Relaxed crystal structures

OsBe2 (P63/mmc), relaxed in r2SCAN:
{"group": "P6_3/mmc", "cell": {"a": 4.345, "c": 7.025}, "sites": [["Os", "4f", "1/3", "2/3", 0.0618], ["Be", "2a", 0, 0, 0], ["Be", "6h", 0.8307, 0.6614, 0.25]]}

MnBe2 (P63/mmc), relaxed in r2SCAN:
{"group": "P6_3/mmc", "cell": {"a": 4.27, "c": 7.102}, "sites": [["Mn", "4f", "1/3", "2/3", 0.0589], ["Be", "2a", 0, 0, 0], ["Be", "6h", 0.8332, 0.6664, 0.25]]}

VBe2 (P63/mmc), relaxed in r2SCAN:
{"group": "P6_3/mmc", "cell": {"a": 4.348, "c": 7.099}, "sites": [["V", "4f", "1/3", "2/3", 0.0654], ["Be", "2a", 0, 0, 0], ["Be", "6h", 0.8297, 0.6594, 0.25]]}

Cr2Be3B (P63/mmc), relaxed in r2SCAN:
{"group": "P6_3/mmc", "cell": {"a": 4.116, "c": 6.74}, "sites": [["Cr", "4f", "1/3", "2/3", 0.061], ["B", "2a", 0, 0, 0], ["Be", "6h", 0.8336, 0.6672, 0.25]]}

Cr2Be3B (P63/mmc), relaxed in PBEsol:
{"group": "P6_3/mmc", "cell": {"a": 4.073, "c": 6.688}, "sites": [["Cr", "4f", "1/3", "2/3", 0.0608], ["B", "2a", 0, 0, 0], ["Be", "6h", 0.833, 0.666, 0.25]]}

Be (P63/mmc), relaxed in r2SCAN:
{"group": "P6_3/mmc", "cell": {"a": 4.091, "c": 6.774}, "sites": [["Be", "4f", "1/3", "2/3", 0.0528], ["Be", "2a", 0, 0, 0], ["Be", "6h", 0.8326, 0.6652, 0.25]]}

Mn2Be3B (P63/mmc), relaxed in r2SCAN:
{"group": "P6_3/mmc", "cell": {"a": 4.142, "c": 6.736}, "sites": [["Mn", "4f", "1/3", "2/3", 0.0624], ["B", "2a", 0, 0, 0], ["Be", "6h", 0.8347, 0.6694, 0.25]]}

V2Be3B (P63/mmc), relaxed in r2SCAN:
{"group": "P6_3/mmc", "cell": {"a": 4.236, "c": 6.865}, "sites": [["V", "4f", "1/3", "2/3", 0.0644], ["B", "2a", 0, 0, 0], ["Be", "6h", 0.8325, 0.665, 0.25]]}

ReBe2 (P63/mmc), relaxed in r2SCAN:
{"group": "P6_3/mmc", "cell": {"a": 4.357, "c": 7.107}, "sites": [["Re", "4f", "1/3", "2/3", 0.062], ["Be", "2a", 0, 0, 0], ["Be", "6h", 0.831, 0.662, 0.25]]}

Be5B (P63/mmc), relaxed in r2SCAN:
{"group": "P6_3/mmc", "cell": {"a": 4.071, "c": 6.336}, "sites": [["Be", "4f", "1/3", "2/3", 0.0698], ["B", "2a", 0, 0, 0], ["Be", "6h", 0.8352, 0.6704, 0.25]]}
